Relaxed surfaces of TlInTe2 (I4/mcm)

Miller indices refer to the conventional cell with roughly a = 8.5 Å, c = 7.2 Å. A slab's termination, or an adsorbate's site, needn't be the most stable one. Unless it was free, the lattice is the bulk crystal's, which may come from another functional.

A (211) slab (8 In, 16 Te and 8 Tl atoms), relaxed in r2SCAN+rVV10:
32
Lattice="7.0262 0 0 -1.4611 11.0755 0 0 0 26.1993" pbc="T T F"
Te 0.635 1.278 7.441
Tl 3.002 7.151 7.42
Te -0.742 7.588 7.896
In 3.257 1.898 8.019
Te 4.563 4.226 8.024
Te 2.911 10.488 8.638
In 0.104 10.1 8.832
Tl 0.901 4.666 8.997
Tl 6.101 2.008 10.471
In 5.435 7.514 10.587
Te 2.617 7.189 10.8
Te 2.546 2.44 11.325
Te -0.73 10.012 11.543
Te -0.672 5.286 12.046
In 3.569 4.914 12.185
Tl 2.803 10.44 12.167
In 1.602 2.33 14.014
Tl 0.907 7.879 14.032
Te 5.843 1.957 14.153
Te 4.44 8.307 14.656
Te 2.625 4.803 14.874
Te 2.554 0.054 15.399
In 5.301 10.805 15.612
Tl 6.096 5.235 15.728
Tl 4.27 2.577 17.202
In 3.606 8.219 17.367
Te 0.799 7.831 17.561
Te 0.608 3.018 18.175
In 1.914 5.346 18.18
Te 4.452 10.731 18.303
Tl 2.169 0.092 18.779
Te 4.537 5.965 18.758

A (201) slab (12 In, 24 Te and 12 Tl atoms), relaxed in r2SCAN+rVV10 with the first 16 atoms held:
48
Lattice="8.5245 0 0 0 16.7692 0 0 0 24.3883" pbc="T T F"
Te 6.987 5.719 10.87
Te 5.799 14.103 10.87
In 0 8.055 11.277
Tl 4.262 8.055 11.277
Tl 0 16.439 11.277
In 4.262 16.439 11.277
Te 5.799 2.006 11.683
Te 6.987 10.39 11.683
Te 1.537 2.61 12.706
Te 2.725 10.994 12.706
In 0 4.946 13.112
Tl 4.262 4.946 13.112
Tl 0 13.33 13.112
In 4.262 13.33 13.112
Te 1.537 7.281 13.518
Te 2.725 15.666 13.518
Te 5.743 3.528 7.173
Te 7.044 11.913 7.173
Tl 8.342 6.343 7.697
Tl 4.445 14.728 7.697
Te 5.752 8.315 7.806
Te 7.035 16.699 7.806
In 4.744 5.883 8.226
In 8.043 14.268 8.226
Te 2.663 0.377 9.066
Te 1.599 8.761 9.066
Tl 8.296 2.727 9.327
Tl 4.49 11.112 9.327
In 4.244 2.671 9.39
In 0.018 11.056 9.39
Te 2.687 5.015 9.862
Te 1.575 13.399 9.862
Te 5.837 7.985 14.526
Te 6.95 16.37 14.526
In 8.506 1.944 14.998
In 4.28 10.329 14.998
Tl 4.034 1.888 15.061
Tl 0.228 10.273 15.061
Te 6.926 4.239 15.323
Te 5.861 12.623 15.323
In 3.781 7.117 16.163
In 0.482 15.502 16.163
Te 2.773 4.685 16.583
Te 1.489 13.07 16.583
Tl 0.183 6.657 16.691
Tl 4.08 15.042 16.691
Te 1.48 1.087 17.215
Te 2.782 9.472 17.215

A (521) slab (14 In, 28 Te and 14 Tl atoms), relaxed in r2SCAN+rVV10:
56
Lattice="12.3951 0 0 -2.708 13.6882 0 0 0 26.0345" pbc="T T F"
Te 8.405 12.95 7.14
Te 6.203 8.785 7.584
Tl 10.94 2.335 8.195
Te 4.754 2.561 8.664
In 6.707 11.358 8.668
In 3.813 9.486 8.773
Tl 1.63 4.337 8.989
Te 0.137 11.89 9.066
Te 4.057 12.215 9.14
Te 1.805 7.845 9.451
In -2.492 12.721 9.491
Tl 4.739 6.027 9.7
In 3.294 0.722 10.205
Te 11.145 5.638 10.307
Tl 7.976 7.743 10.414
Te 8.987 1.423 10.606
Te 0.621 1.568 10.76
In 6.336 2.391 10.953
Tl -1.069 9.193 11.105
Te 8.22 11.101 11.085
In 9.537 3.885 11.828
Tl 1.982 10.852 11.787
Te 5.09 8.794 11.869
Te 2.935 4.525 12.183
Te 6.919 4.827 12.283
Tl 5.154 12.412 12.487
Te 4.843 0.628 12.593
In 0.319 5.506 12.647
In 3.505 7.023 13.387
Te -1.019 11.9 13.442
Tl 11.066 0.117 13.547
Te 9.3 7.701 13.752
Te 0.889 8.003 13.852
Tl 1.843 1.677 14.248
Te 11.13 3.735 14.166
In 6.682 8.643 14.207
Te 7.999 1.427 14.95
Tl 4.894 3.335 14.929
In 9.884 10.138 15.082
Te 3.203 10.96 15.274
Te 7.233 11.105 15.429
Tl 8.244 4.785 15.621
Te 5.075 6.89 15.727
In 0.53 11.807 15.829
Tl -0.915 6.501 16.334
In 3.609 13.496 16.544
Te 2.019 4.683 16.584
Te 12.163 0.313 16.894
Te 3.688 0.638 16.969
Tl 2.194 8.192 17.045
In 0.011 3.042 17.261
In 9.513 1.17 17.367
Te -0.929 9.967 17.371
Tl 5.28 10.194 17.839
Te 10.016 3.743 18.45
Te 5.107 13.267 18.894

A (411) slab (12 In, 24 Te and 12 Tl atoms), relaxed in r2SCAN+rVV10:
48
Lattice="11.1715 0 0 -3.7479 11.8149 0 0 0 26.4885" pbc="T T F"
Te 6.283 11.759 7.226
Te -0.154 11.152 7.461
Tl 4.288 3.028 7.979
In 9.709 2.338 8.531
In 1.257 0.206 8.699
Tl 6.557 0.364 8.971
Te 7.529 3.82 8.973
Te -0.282 6.708 9.131
Te 1.126 2.968 9.37
Te 4.42 6.05 9.432
In -0.247 9.455 9.697
Tl 5.372 9.645 9.903
In 2.024 6.89 10.689
Tl 7.724 6.892 10.734
Te -2.576 10.398 11.033
Te 4.363 1.654 11.172
Te 2.078 9.657 11.337
Te 9.098 0.839 11.515
Tl -1.168 4.433 11.728
In 4.444 4.452 11.739
Tl 1.188 1.845 12.748
In 6.744 1.86 12.675
Te 2.084 5.289 13.036
Te 5.331 8.236 13.144
Te 6.76 4.591 13.345
Te -1.165 7.538 13.452
Tl -0.269 10.982 13.741
In 5.346 10.966 13.814
In 7.646 8.375 14.749
Tl 2.087 8.394 14.76
Te 6.74 0.173 14.974
Te 10.012 3.17 15.152
Te -3.444 11.172 15.316
Te 3.495 2.429 15.455
In -1.105 5.937 15.8
Tl 4.366 5.935 15.755
Tl 6.718 3.181 16.585
In 1.165 3.372 16.791
Te 7.67 6.776 17.056
Te -0.207 9.859 17.118
Te 1.201 6.119 17.358
Tl 9.281 0.648 17.517
Te 4.561 9.006 17.516
In 3.41 0.806 17.789
In 2.382 10.489 17.958
Tl 7.802 9.798 18.509
Te 1.073 1.674 19.027
Te 5.807 1.067 19.263

A (512) slab (14 In, 28 Te and 14 Tl atoms), relaxed in r2SCAN+rVV10:
56
Lattice="12.3951 0 0 -0.2233 13.9517 0 0 0 25.6905" pbc="T T F"
Te 10.721 13.32 7.241
Te 2.808 1.282 8.037
Te 6.582 1.174 8.19
In 9.249 1.287 8.281
Tl 7.211 12.007 8.372
Tl 1.64 4.971 8.552
Te 7.772 5.424 8.72
In 0.207 0.888 8.95
Te 10.971 3.175 9.341
Tl 4.743 3.53 9.703
Te 12.052 7.463 9.722
Te 3.381 7.487 9.8
In 6.033 7.209 9.915
Tl 10.714 11.092 9.866
Te 4.568 11.494 10.264
In 9.405 6.92 10.425
In 3.07 13.88 10.432
Te 7.777 9.185 10.904
Te 8.791 13.489 11.217
Tl 7.852 3.045 11.348
Tl 1.546 9.974 11.433
Te 0.431 13.419 11.38
Te 1.664 3.736 11.696
In 6.124 12.997 12.042
In 0.117 6.079 12.137
Te 4.802 1.373 12.378
Tl 11.111 2.213 12.744
Te 5.904 5.625 12.752
Te 9.869 5.582 12.939
Tl 4.662 8.994 12.947
Te 10.971 9.833 13.313
In 3.261 5.127 13.554
In 9.426 12.162 13.649
Te 1.714 7.471 13.995
Tl 1.832 1.233 14.257
Tl 7.921 8.162 14.342
Te 2.723 11.74 14.31
Te 6.758 11.669 14.474
Te 7.996 2.022 14.786
In 6.368 4.287 15.265
In 0.084 11.279 15.259
Te 10.982 13.664 15.426
Tl 5.059 0.114 15.825
In 9.74 3.998 15.775
Te -0.003 3.72 15.89
Te 3.721 3.744 15.969
Tl 11.03 7.677 15.987
Te 4.802 8.031 16.35
In 3.171 10.319 16.741
Te 8.001 5.783 16.97
Tl 1.738 6.236 17.138
Tl 8.338 13.151 17.318
In 6.524 9.92 17.41
Te 9.191 10.033 17.501
Te 0.569 9.925 17.654
Te 4.829 11.838 18.45

A (512) slab (14 In, 28 Te and 14 Tl atoms), relaxed in r2SCAN+rVV10 with the first 20 atoms held:
56
Lattice="12.3951 0 0 -0.2233 13.9517 0 0 0 25.2677" pbc="T T F"
Te 7.998 1.958 10.781
In 6.421 4.278 11.117
In 0.112 11.254 11.117
Te 10.929 13.574 11.452
Te 12.21 3.908 11.751
Tl 4.955 0.348 11.875
Tl 11.041 7.324 11.875
Te 3.786 3.764 12
Te 4.844 8.05 12.298
In 9.575 3.394 12.634
In 3.266 10.37 12.634
Te 7.998 5.714 12.969
Te 9.055 10 13.268
Tl 1.801 6.44 13.392
Tl 7.886 13.416 13.392
Te 0.632 9.856 13.517
Te 1.912 0.19 13.815
In 0.335 2.51 14.151
In 6.421 9.486 14.151
Te 4.844 11.806 14.487
Te 8.861 13.556 7.217
Tl 7.32 3.054 7.408
Te 1.722 3.707 7.703
Te 4.678 1.342 8.303
In 6.486 13.594 8.598
Te 5.934 5.731 8.744
Te 9.725 5.55 8.771
In -0.004 5.58 8.764
Tl 10.773 2.214 8.933
Tl 4.547 9.159 9.107
Te 11.026 9.797 9.229
In 3.314 5.102 9.544
In 9.449 12.07 9.541
Te 1.718 7.423 9.961
Tl 1.824 1.35 10.302
Tl 8.091 8.145 10.291
Te 2.763 11.779 10.267
Te 6.779 11.566 10.474
Te 6.063 2.198 14.794
Te 10.079 1.985 15.001
Tl 4.751 5.619 14.976
Tl 11.018 12.414 14.966
Te 11.124 6.342 15.307
In 3.393 1.694 15.727
In 9.527 8.662 15.723
Te 1.816 3.967 16.038
Tl 8.295 4.605 16.161
Tl 2.069 11.55 16.334
Te 6.908 8.033 16.524
In 0.45 8.184 16.503
Te 3.116 8.214 16.497
In 6.356 0.17 16.67
Te 8.163 12.423 16.965
Te 11.12 10.057 17.565
Tl 5.522 10.71 17.86
Te 3.98 0.209 18.051

A (101) slab (6 In, 12 Te and 6 Tl atoms), relaxed in r2SCAN+rVV10:
24
Lattice="7.0262 0 0 -1.855 6.7769 0 0 0 28.942" pbc="T T F"
Te 0.703 3.019 7.024
Tl -1.167 6.548 7.472
Te 4.396 0.06 7.988
In 3.089 2.512 8.051
Te 4.449 3.945 9.989
Tl 0.835 4.65 10.14
In 5.387 1.289 10.348
Te 1.139 1.052 10.715
Te 4.443 0.067 12.703
Tl 2.752 3.305 13.079
In -1.653 6.614 13.108
Te -0.737 3.976 13.481
Te 1.131 1.085 15.461
In 0.192 5.223 15.834
Tl 4.668 1.756 15.863
Te 2.977 4.994 16.239
Te -0.745 4.008 18.227
In 2.033 3.771 18.594
Tl 6.585 0.41 18.802
Te 2.971 1.116 18.953
In 4.331 2.549 20.891
Te 3.024 5.001 20.954
Tl -0.294 5.289 21.47
Te -0.309 2.041 21.918

A (501) slab (14 In, 28 Te and 14 Tl atoms), relaxed in r2SCAN+rVV10:
56
Lattice="8.5245 0 0 -4.2622 18.5475 0 0 0 27.3475" pbc="T T F"
Te 7.058 0.576 7.228
Te -2.65 15.547 7.994
Tl 4.415 3.297 8.483
In -0.547 2.525 8.949
Te 2.677 12.126 8.853
In 4.415 17.667 9.024
Te 7.042 5.012 9.225
Tl 0.198 17.955 9.166
Te 5.797 8.648 9.602
In 4.241 14.211 9.849
Tl -0.063 14.389 10.07
Te 1.586 1.279 10.217
Te 2.652 5.166 10.518
In 4.271 10.737 10.693
Tl 0.11 10.828 10.92
Te 2.764 16.377 10.968
Te 5.769 1.647 11.34
Tl -0.195 7.278 11.54
In 4.298 7.253 11.491
Te -2.722 12.858 11.817
Te -1.534 16.645 12.171
In 4.205 3.78 12.396
Tl -0.071 3.849 12.494
Te 2.758 9.331 12.651
Te 1.517 13.121 13.024
Tl 0.047 0.237 13.252
In 4.277 0.192 13.266
Te 5.769 5.85 13.498
Te -1.507 9.588 13.85
In -0.014 15.247 14.082
Tl 4.215 15.202 14.096
Te 2.745 2.318 14.323
Te 1.504 6.107 14.697
Tl 4.333 11.589 14.853
In 0.057 11.658 14.951
Te 1.534 17.341 15.176
Te 6.984 2.581 15.531
Tl 4.458 8.161 15.807
In -0.035 8.186 15.857
Te -1.507 13.791 16.007
Tl 4.152 4.61 16.428
Te -2.764 17.608 16.38
In -0.009 4.702 16.654
Te 1.61 10.272 16.829
Te 2.677 14.159 17.13
Tl 4.325 1.049 17.277
In 0.021 1.228 17.499
Te -1.535 6.79 17.746
Te 5.744 10.426 18.122
Tl -0.198 16.031 18.181
In 4.11 16.318 18.323
In 4.809 12.913 18.398
Te 1.586 3.312 18.495
Tl -0.153 12.141 18.864
Te 2.65 18.439 19.353
Te -2.796 14.862 20.12

A (102) slab (14 In, 28 Te and 14 Tl atoms), relaxed in r2SCAN+rVV10 with the first 20 atoms held:
56
Lattice="8.5245 0 0 0 18.5149 0 0 0 26.0353" pbc="T T F"
Te 6.987 3.932 11.124
Te 1.537 13.19 11.124
Te 2.725 5.026 11.587
Te 5.799 14.284 11.587
In 0 1.813 12.187
Tl 4.262 1.813 12.187
In 0 11.07 12.187
Tl 4.262 11.07 12.187
Te 5.799 7.857 12.786
Te 2.725 17.114 12.786
Te 1.537 8.951 13.249
Te 6.987 18.208 13.249
Tl 0 5.738 13.849
In 4.262 5.738 13.849
Tl 0 14.995 13.849
In 4.262 14.995 13.849
Te 1.537 2.524 14.448
Te 6.987 11.782 14.448
Te 5.799 3.618 14.912
Te 2.725 12.876 14.912
Te 7.613 14.346 7.148
Tl 0.217 8.197 7.364
Te 1.625 5.278 7.498
In 5.554 16.023 7.746
Te 2.909 15.434 8.132
Te 5.957 6.557 8.35
Tl 4.365 3.78 8.668
Tl 3.915 12.093 8.851
Te 5.897 18.335 9.22
In 0.597 3.685 9.359
In 7.701 13.088 9.605
Te 2.436 9.29 9.706
Te 1.619 1.142 9.955
Te 6.885 10.442 9.957
In 4.22 7.27 10.364
In 4.126 16.484 10.497
Tl 8.514 16.765 10.464
Tl 8.404 7.103 10.622
Tl 4.383 0.447 15.413
In 0.136 9.581 15.539
Tl 4.273 9.3 15.572
In 0.042 0.281 15.671
Te 2.643 6.408 16.08
Te 5.901 15.624 16.078
Te 1.826 16.775 16.329
In 5.085 12.978 16.43
In 3.665 3.866 16.677
Te 6.89 7.73 16.815
Tl 0.347 13.973 17.184
Tl 8.421 3.77 17.368
Te 6.83 0.993 17.685
Te 1.353 10.632 17.903
In 7.233 10.042 18.29
Te 2.638 2.273 18.538
Tl 4.046 17.869 18.671
Te 5.174 11.72 18.887
